Relaxed point defects in Ba4Mo3Se7 (Fm-3m)

Each is one defect in a periodic cell, named by the atoms that it adds and removes. Nearby atoms may have rearranged, and its site needn't be the most stable one. Unless it was free, the lattice is the bulk crystal's, which may come from another functional.

One Se vacancy (Ba24Mo18Se41), relaxed in r2SCAN:
83
Lattice="7.4518 0 7.4518 -7.4518 -7.4518 0 14.9035 -14.9035 -14.9035" pbc="T T T"
Mo 14.89 -14.929 -13.135
Se 12.931 -16.875 -13.022
Ba 9.655 -16.947 -12.693
Se 15.045 -14.803 -10.455
Ba 12.932 -17.06 -9.608
Ba 17.07 -17.054 -9.603
Ba 2.158 -17.044 -9.592
Ba 12.8 -12.769 -9.615
Ba 9.655 -20.145 -9.495
Se 12.931 -20.474 -9.423
Se 5.581 -16.809 -9.358
Se 9.396 -16.794 -9.342
Mo 7.477 -14.9 -9.324
Se 9.383 -13 -9.344
Mo 14.89 -20.587 -7.477
Se 2.92 -14.905 -7.453
Mo 5.6 -14.904 -7.453
Mo 9.355 -14.902 -7.45
Se 12.054 -14.929 -7.478
Mo 20.416 -14.948 -7.496
Mo 7.474 -13.028 -7.45
Se 7.458 -10.349 -7.453
Se 15.045 -17.907 -7.352
Mo 7.477 -16.776 -7.448
Se 17.742 -14.889 -7.437
Se 14.91 -11.999 -7.428
Mo 7.474 -14.902 -5.576
Se 5.569 -13.008 -5.556
Se 9.374 -13.004 -5.552
Se 20.423 -13.038 -5.586
Se 1.878 -9.365 -5.567
Se 13.023 -9.351 -5.553
Se 9.383 -16.796 -5.548
Ba 12.8 -17.067 -5.318
Ba 2.139 -12.765 -5.313
Ba 12.75 -12.764 -5.312
Ba 17.057 -12.728 -5.276
Ba 5.296 -9.598 -5.311
Ba 9.598 -9.595 -5.307
Se 7.445 -7.458 -4.573
Se 14.91 -14.88 -4.547
Se 7.458 -14.905 -2.898
Se -0.077 -7.483 -2.913
Ba 2.069 -9.628 -2.177
Ba 2.109 -5.356 -2.198
Ba 5.296 -12.763 -2.146
Ba 9.598 -12.759 -2.143
Ba -2.28 -9.556 -2.104
Ba 12.76 -9.595 -2.143
Se 1.878 -13.019 -1.913
Se 13.023 -13.005 -1.899
Se 5.528 -9.374 -1.922
Se 9.338 -9.368 -1.916
Mo 7.428 -7.469 -1.894
Se 5.522 -5.568 -1.921
Mo -0.07 -1.941 -0.059
Se 7.445 -12.025 -0.006
Se -0.077 -10.364 -0.031
Mo 7.428 -9.346 -0.017
Mo -5.69 -7.49 -0.038
Se 2.874 -7.495 -0.043
Mo 5.549 -7.475 -0.024
Mo 9.299 -7.467 -0.016
Se 11.985 -7.456 -0.004
Mo 7.417 -5.596 -0.021
Se -0.012 -4.616 -0.038
Se -3.028 -7.359 0.092
Se 1.839 -1.967 1.844
Se 5.522 -9.373 1.884
Mo 7.417 -7.473 1.856
Se 5.522 -5.573 1.878
Se 9.319 -5.576 1.875
Ba 2.109 -9.65 2.096
Ba 2.153 -5.349 2.103
Ba 12.749 -5.306 2.146
Ba 5.257 -2.149 2.129
Ba -2.058 -5.282 2.169
Se -0.012 -7.49 2.836
Ba 5.257 -5.322 5.302
Mo -0.07 -7.511 5.511
Se 1.839 -5.608 5.485
Se 9.274 -1.997 5.454
Se 5.481 -1.941 5.511
